Relaxed crystal structures

Sr2ZnSi (P21/m), relaxed in r2SCAN:
{"group": "P2_1/m", "cell": {"a": 6.542, "b": 4.351, "c": 8.822, "beta": 109.9}, "sites": [["Sr", "2e", 0.2084, 0.25, 0.422], ["Sr", "2e", 0.2227, 0.25, 0.9353], ["Zn", "2e", 0.6023, 0.25, 0.7722], ["Si", "2e", 0.6313, 0.25, 0.2842]]}

W8ZnSi (P4/nmm), relaxed in r2SCAN:
{"group": "P4/nmm", "origin": 2, "cell": {"a": 3.209, "c": 29.72}, "sites": [["Si", "2c", 0.25, 0.25, 0.0233], ["W", "2c", 0.25, 0.25, 0.9345], ["W", "2c", 0.25, 0.25, 0.1198], ["W", "2c", 0.25, 0.25, 0.8288], ["W", "2c", 0.25, 0.25, 0.2249], ["W", "2c", 0.25, 0.25, 0.7251], ["Zn", "2c", 0.25, 0.25, 0.3227], ["W", "2c", 0.25, 0.25, 0.6292], ["W", "2c", 0.25, 0.25, 0.4199], ["W", "2c", 0.25, 0.25, 0.5252]]}

W9Si (P4/nmm), no spin, relaxed in r2SCAN:
{"group": "P4/nmm", "origin": 2, "cell": {"a": 3.173, "c": 30.86}, "sites": [["Si", "2c", 0.25, 0.25, 0.0224], ["W", "2c", 0.25, 0.25, 0.9365], ["W", "2c", 0.25, 0.25, 0.1161], ["W", "2c", 0.25, 0.25, 0.8332], ["W", "2c", 0.25, 0.25, 0.2177], ["W", "2c", 0.25, 0.25, 0.7307], ["W", "2c", 0.25, 0.25, 0.3204], ["W", "2c", 0.25, 0.25, 0.6281], ["W", "2c", 0.25, 0.25, 0.423], ["W", "2c", 0.25, 0.25, 0.5256]]}

Cu8ZnSi (I4/mmm), relaxed in r2SCAN:
{"group": "I4/mmm", "cell": {"a": 2.615, "c": 69.962}, "sites": [["Si", "4e", 0, 0, 0.017], ["Cu", "4e", 0, 0, 0.46], ["Cu", "4e", 0, 0, 0.0653], ["Cu", "4e", 0, 0, 0.4105], ["Cu", "4e", 0, 0, 0.1136], ["Cu", "4e", 0, 0, 0.362], ["Zn", "4e", 0, 0, 0.1637], ["Cu", "4e", 0, 0, 0.3107], ["Cu", "4e", 0, 0, 0.2137], ["Cu", "4e", 0, 0, 0.2621]]}

Pd9Zn8Si2 (P4/mmm), relaxed in r2SCAN:
{"group": "P4/mmm", "cell": {"a": 2.92, "c": 31.589}, "sites": [["Si", "2g", 0, 0, 0.0367], ["Pd", "2h", 0.5, 0.5, 0.0781], ["Pd", "2h", 0.5, 0.5, 0.1879], ["Pd", "2h", 0.5, 0.5, 0.2924], ["Pd", "2h", 0.5, 0.5, 0.3961], ["Pd", "1d", 0.5, 0.5, 0.5], ["Zn", "2g", 0, 0, 0.1368], ["Zn", "2g", 0, 0, 0.2403], ["Zn", "2g", 0, 0, 0.3443], ["Zn", "2g", 0, 0, 0.4481]]}

Cu5Zn4Si (I4/mmm), relaxed in r2SCAN:
{"group": "I4/mmm", "cell": {"a": 2.881, "c": 60.994}, "sites": [["Si", "4e", 0, 0, 0.0192], ["Cu", "4e", 0, 0, 0.4595], ["Zn", "4e", 0, 0, 0.0678], ["Cu", "4e", 0, 0, 0.4082], ["Zn", "4e", 0, 0, 0.1163], ["Cu", "4e", 0, 0, 0.3592], ["Zn", "4e", 0, 0, 0.1654], ["Cu", "4e", 0, 0, 0.3102], ["Zn", "4e", 0, 0, 0.2144], ["Cu", "4e", 0, 0, 0.2616]]}

Pd9Zn9Si2 (P2/m), relaxed in r2SCAN:
{"group": "P2/m", "cell": {"a": 4.063, "b": 3.429, "c": 40.719, "beta": 91.81}, "sites": [["Pd", "2m", 0.1208, 0, 0.0695], ["Pd", "2m", 0.149, 0, 0.1778], ["Pd", "2m", 0.18, 0, 0.277], ["Pd", "2m", 0.211, 0, 0.3761], ["Pd", "2m", 0.2422, 0, 0.4752], ["Pd", "2m", 0.2734, 0, 0.5743], ["Pd", "2m", 0.3045, 0, 0.6734], ["Pd", "2m", 0.3355, 0, 0.7725], ["Pd", "2m", 0.3671, 0, 0.8715], ["Zn", "2n", 0.1295, 0.5, 0.1273], ["Zn", "2n", 0.1644, 0.5, 0.2273], ["Zn", "2n", 0.1954, 0.5, 0.3265], ["Zn", "2n", 0.2265, 0.5, 0.4257], ["Zn", "2n", 0.2578, 0.5, 0.5248], ["Zn", "2n", 0.289, 0.5, 0.6239], ["Zn", "2n", 0.32, 0.5, 0.723], ["Zn", "2n", 0.3513, 0.5, 0.8221], ["Zn", "2n", 0.3921, 0.5, 0.9171], ["Si", "2m", 0.4698, 0, 0.9709], ["Si", "2n", 0.0706, 0.5, 0.9721]]}

Pd9Zn9Si2 (P21/c), relaxed in r2SCAN:
{"group": "P2_1/c", "cell": {"a": 43.166, "b": 4.062, "c": 6.635, "beta": 91}, "sites": [["Si", "4e", 0.0281, -0.0048, 0.0053], ["Si", "4e", 0.0445, 0.0059, 0.3469], ["Pd", "4e", 0.094, 0.2405, 0.4473], ["Zn", "4e", 0.0958, 0.7469, 0.2025], ["Pd", "4e", 0.1431, 0.7415, 0.4621], ["Zn", "4e", 0.142, 0.252, 0.2091], ["Pd", "4e", 0.1903, 0.2461, 0.4644], ["Zn", "4e", 0.1905, 0.7506, 0.2155], ["Pd", "4e", 0.2381, 0.7487, 0.4707], ["Zn", "4e", 0.2379, 0.2502, 0.2202], ["Pd", "4e", 0.2856, 0.2498, 0.4756], ["Zn", "4e", 0.2857, 0.7499, 0.2259], ["Pd", "4e", 0.3333, 0.7499, 0.4812], ["Zn", "4e", 0.3333, 0.2497, 0.2311], ["Pd", "4e", 0.3809, 0.2497, 0.4865], ["Zn", "4e", 0.3809, 0.7499, 0.2366], ["Pd", "4e", 0.4286, 0.7499, 0.492], ["Zn", "4e", 0.4286, 0.2501, 0.2419], ["Pd", "4e", 0.4762, 0.25, 0.4973], ["Zn", "4e", 0.4762, 0.7501, 0.2473]]}

Pd9Zn9Si2 (P21/c), relaxed in PBEsol:
{"group": "P2_1/c", "cell": {"a": 42.544, "b": 4.041, "c": 6.645, "beta": 90.7}, "sites": [["Si", "4e", 0.0287, -0.0029, 0.0068], ["Si", "4e", 0.0438, 0.0024, 0.3479], ["Pd", "4e", 0.0921, 0.2503, 0.4623], ["Zn", "4e", 0.0948, 0.7457, 0.2141], ["Pd", "4e", 0.142, 0.7452, 0.4725], ["Zn", "4e", 0.1407, 0.2513, 0.2205], ["Pd", "4e", 0.1892, 0.2472, 0.4741], ["Zn", "4e", 0.1895, 0.7504, 0.2249], ["Pd", "4e", 0.2372, 0.7489, 0.4788], ["Zn", "4e", 0.2369, 0.2502, 0.2284], ["Pd", "4e", 0.2849, 0.2498, 0.4822], ["Zn", "4e", 0.2849, 0.75, 0.2325], ["Pd", "4e", 0.3327, 0.75, 0.4864], ["Zn", "4e", 0.3327, 0.2498, 0.2362], ["Pd", "4e", 0.3805, 0.2498, 0.4902], ["Zn", "4e", 0.3805, 0.7499, 0.2403], ["Pd", "4e", 0.4283, 0.7499, 0.4942], ["Zn", "4e", 0.4283, 0.2501, 0.2441], ["Pd", "4e", 0.4761, 0.25, 0.498], ["Zn", "4e", 0.4761, 0.75, 0.2481]]}

Pd9Zn9Si2 (I4mm), relaxed in r2SCAN:
{"group": "I4mm", "cell": {"a": 2.944, "c": 65.457}, "sites": [["Si", "2a", 0, 0, 0.0172], ["Pd", "2a", 0, 0, 0.5367], ["Zn", "2a", 0, 0, 0.0646], ["Pd", "2a", 0, 0, 0.589], ["Zn", "2a", 0, 0, 0.1139], ["Pd", "2a", 0, 0, 0.6388], ["Zn", "2a", 0, 0, 0.1635], ["Pd", "2a", 0, 0, 0.6881], ["Zn", "2a", 0, 0, 0.2123], ["Zn", "2a", 0, 0, 0.7373], ["Pd", "2a", 0, 0, 0.2615], ["Zn", "2a", 0, 0, 0.7861], ["Pd", "2a", 0, 0, 0.3106], ["Zn", "2a", 0, 0, 0.8354], ["Pd", "2a", 0, 0, 0.3602], ["Zn", "2a", 0, 0, 0.8851], ["Pd", "2a", 0, 0, 0.41], ["Zn", "2a", 0, 0, 0.9343], ["Pd", "2a", 0, 0, 0.4621], ["Si", "2a", 0, 0, 0.9817]]}

Pd9Zn9Si2 (P4/mmm), relaxed in r2SCAN:
{"group": "P4/mmm", "cell": {"a": 3.061, "c": 29.687}, "sites": [["Zn", "1a", 0, 0, 0], ["Pd", "2h", 0.5, 0.5, 0.055], ["Si", "2g", 0, 0, 0.1008], ["Pd", "2h", 0.5, 0.5, 0.149], ["Zn", "2g", 0, 0, 0.2023], ["Pd", "2h", 0.5, 0.5, 0.2518], ["Zn", "2g", 0, 0, 0.3012], ["Zn", "2h", 0.5, 0.5, 0.3504], ["Pd", "2g", 0, 0, 0.3996], ["Zn", "2h", 0.5, 0.5, 0.4499], ["Pd", "1b", 0, 0, 0.5]]}

Pd9Zn9Si2 (I4mm), relaxed in r2SCAN:
{"group": "I4mm", "cell": {"a": 3.075, "c": 60.016}, "sites": [["Pd", "2a", 0, 0, 0], ["Pd", "2a", 0, 0, 0.0493], ["Pd", "2a", 0, 0, 0.0983], ["Pd", "2a", 0, 0, 0.1474], ["Pd", "2a", 0, 0, 0.1994], ["Pd", "2a", 0, 0, 0.277], ["Pd", "2a", 0, 0, 0.329], ["Pd", "2a", 0, 0, 0.3782], ["Pd", "2a", 0, 0, 0.4276], ["Zn", "2a", 0, 0, 0.4758], ["Zn", "2a", 0, 0, 0.5246], ["Zn", "2a", 0, 0, 0.5738], ["Zn", "2a", 0, 0, 0.6228], ["Zn", "2a", 0, 0, 0.6714], ["Zn", "2a", 0, 0, 0.805], ["Zn", "2a", 0, 0, 0.8537], ["Zn", "2a", 0, 0, 0.9029], ["Zn", "2a", 0, 0, 0.9517], ["Si", "2a", 0, 0, 0.7188], ["Si", "2a", 0, 0, 0.7577]]}
